Relaxed point defects in Y2Cu5Al3Be2 (Pmmn)

Each is one defect in a periodic cell, named by the atoms that it adds and removes. Nearby atoms may have rearranged, and its site needn't be the most stable one. Unless it was free, the lattice is the bulk crystal's, which may come from another functional.

One Y vacancy (Al12Be8Cu20Y7), relaxed in r2SCAN:
47
Lattice="0 -8.0249 -4.9934 0 8.0249 -4.9934 8.8672 0 4.9934" pbc="T T T"
Cu 0.693 -0.014 -8.864
Al 0.126 2.034 -7.494
Y 2.217 -0.049 -6.308
Cu 5.091 0.023 -6.127
Be 0.069 -5.997 -5.006
Be 4.495 -2.021 -4.995
Be 0.03 1.976 -4.977
Be 4.404 1.976 -4.977
Cu 0.753 4.013 -3.996
Cu 3.68 4.013 -3.996
Al 2.217 5.99 -3.983
Cu 2.217 -6.021 -3.928
Al 2.217 -2.017 -3.889
Cu 0.675 -0.022 -3.854
Cu 3.758 -0.022 -3.854
Cu 2.217 1.986 -3.868
Cu 0.712 -3.993 -3.813
Cu 3.721 -3.993 -3.813
Y 6.666 -4.01 -3.678
Y 6.658 -0.009 -3.685
Y 6.635 4.015 -3.678
Al 4.308 -5.991 -2.5
Al 4.489 -2.023 -2.457
Al 8.815 -2.036 -2.483
Al 0.053 2.043 -2.535
Al 4.38 2.043 -2.535
Al 4.486 5.989 -2.483
Y 2.217 0.084 -1.327
Y 2.217 4.022 -1.329
Al 6.643 -6.003 -1.124
Cu 5.001 -4.031 -1.138
Cu 8.195 -4.023 -1.096
Cu 6.653 -2.018 -1.127
Cu 5.096 0.011 -1.137
Cu 8.21 0.023 -1.134
Al 6.658 2.022 -1.124
Cu 5.106 4.002 -1.096
Cu 8.3 3.994 -1.138
Cu 6.648 6.007 -1.127
Be 4.58 -1.988 0.04
Be 8.806 -2.021 -0.002
Be 4.365 2.028 -0.012
Be 8.72 6.037 0.04
Cu 3.74 -0.014 1.122
Y 6.643 -0.009 1.309
Al 8.812 -2.023 2.537
Cu 8.204 0.011 3.856

One Cu vacancy (Al12Be8Cu19Y8), relaxed in r2SCAN:
47
Lattice="0 -8.0249 -4.9934 0 8.0249 -4.9934 8.8672 0 4.9934" pbc="T T T"
Cu 0.654 -0.03 -8.855
Al 0.077 2.014 -7.519
Y 2.222 0.005 -6.301
Cu 5.111 0.039 -6.133
Be 0.093 -6.009 -4.999
Be 4.524 -1.954 -4.989
Be 0.079 2.01 -5.007
Be 4.353 2.021 -5.018
Cu 2.225 -6.034 -3.869
Cu 0.643 -3.993 -3.863
Al 2.23 -2.023 -3.866
Cu 0.68 -0.01 -3.863
Cu 3.748 -0.001 -3.87
Cu 2.216 2.018 -3.866
Cu 0.674 4.023 -3.865
Cu 3.756 4.026 -3.856
Al 2.213 6.006 -3.869
Y 6.575 -4.004 -3.695
Y 6.64 -0.009 -3.683
Y 6.647 4.019 -3.681
Al 4.358 -5.978 -2.558
Al 4.498 -2.025 -2.487
Al 8.796 -2.03 -2.468
Al 0.072 2.022 -2.522
Al 4.356 2.005 -2.509
Al 4.492 6.025 -2.453
Y 2.244 -4.014 -1.351
Y 2.22 0 -1.31
Y 2.267 3.995 -1.228
Cu 5.14 4 -1.173
Al 6.643 -6.006 -1.136
Cu 5.117 -4.02 -1.106
Cu 8.187 -4.029 -1.133
Cu 6.649 -2.013 -1.128
Cu 5.118 -0.008 -1.134
Cu 8.197 0.008 -1.132
Al 6.646 2.001 -1.108
Cu 8.19 3.996 -1.12
Cu 6.643 6.022 -1.118
Be 4.507 -2.012 0.007
Be 8.795 -2.011 0.018
Be 4.373 1.955 -0.029
Be 8.785 6.005 0.012
Cu 3.755 -0.016 1.13
Y 6.651 -0.001 1.312
Al 8.8 -2.008 2.53
Cu 8.191 0.019 3.871

One Be vacancy (Al12Be7Cu20Y8), relaxed in r2SCAN:
47
Lattice="0 -8.0249 -4.9934 0 8.0249 -4.9934 8.8672 0 4.9934" pbc="T T T"
Cu 0.687 -0.009 -8.869
Al 0.038 2.006 -7.519
Y 2.212 0.014 -6.304
Cu 5.104 0.016 -6.123
Be 0.086 -6.019 -5.008
Be 4.509 -2.012 -4.982
Be 0.081 2.006 -5
Be 4.352 2.006 -5.021
Cu 0.687 -4.003 -3.876
Cu 3.735 -3.987 -3.86
Al 2.209 -1.995 -3.875
Cu 0.675 -0.01 -3.864
Cu 3.757 -0.012 -3.862
Cu 0.675 4.022 -3.864
Cu 3.757 4.024 -3.862
Al 2.209 6.008 -3.875
Cu 2.203 -6.019 -3.807
Cu 2.227 2.006 -3.826
Y 6.664 -3.954 -3.67
Y 6.655 -0.003 -3.691
Y 6.655 4.015 -3.691
Al 4.37 -6.019 -2.58
Al 4.5 -2.008 -2.47
Al 8.8 -1.989 -2.466
Al 0.085 2.006 -2.513
Al 4.389 2.006 -2.525
Al 4.5 6.021 -2.47
Y 2.212 -4.027 -1.311
Y 2.212 -0.039 -1.316
Y 2.212 4.051 -1.316
Al 6.645 -6.019 -1.155
Cu 5.104 -4.029 -1.13
Cu 8.199 -4.032 -1.13
Cu 6.656 -2.027 -1.129
Cu 5.128 -0.001 -1.145
Cu 8.177 0.017 -1.114
Al 6.63 2.006 -1.103
Cu 5.128 4.014 -1.145
Cu 8.177 3.996 -1.114
Cu 6.656 6.04 -1.129
Be 4.509 -2.001 0.011
Be 8.789 -2.008 0.014
Be 8.789 6.02 0.014
Cu 3.735 -0.025 1.133
Y 6.664 -0.058 1.323
Al 8.8 -2.024 2.528
Cu 8.199 0.02 3.864

One Al vacancy (Al11Be8Cu20Y8), relaxed in r2SCAN:
47
Lattice="0 -8.0249 -4.9934 0 8.0249 -4.9934 8.8672 0 4.9934" pbc="T T T"
Cu 0.701 -0.01 -8.859
Al 0.082 1.995 -7.511
Y 2.217 -0.006 -6.269
Cu 5.106 0.001 -6.112
Be 0.085 -6.025 -5.01
Be 4.598 -2.006 -4.965
Be 0.085 2.013 -5.01
Be 4.348 2.013 -5.01
Cu 2.217 -5.981 -3.862
Cu 0.647 -3.981 -3.858
Cu 3.787 -3.981 -3.858
Cu 0.647 -0.031 -3.858
Cu 3.787 -0.031 -3.858
Cu 2.217 1.968 -3.862
Cu 0.701 4.022 -3.866
Cu 3.732 4.022 -3.866
Al 2.217 6.019 -3.868
Y 6.669 -4.026 -3.687
Y 6.669 0.014 -3.687
Y 6.632 3.999 -3.687
Al 4.351 -6.03 -2.517
Al 4.467 -2.006 -2.518
Al 8.801 -2.006 -2.466
Al 0.082 2.018 -2.517
Al 4.351 2.018 -2.517
Al 4.5 6.019 -2.466
Y 2.217 -4.045 -1.314
Y 2.217 0.032 -1.314
Y 2.217 4.019 -1.275
Al 6.65 -6.019 -1.128
Cu 5.098 -4.016 -1.144
Cu 8.195 -4.013 -1.118
Cu 6.624 -2.006 -1.147
Cu 5.098 0.004 -1.144
Cu 8.195 0.001 -1.118
Al 6.65 2.006 -1.128
Cu 5.106 4.011 -1.118
Cu 8.203 4.009 -1.144
Cu 6.676 6.019 -1.147
Be 4.489 -2.006 -0.011
Be 8.703 -2.006 0.028
Be 4.348 2 -0.016
Be 8.811 6.019 -0.011
Cu 3.732 -0.01 1.128
Y 6.632 0.014 1.307
Al 8.834 -2.006 2.476
Cu 8.203 0.004 3.85
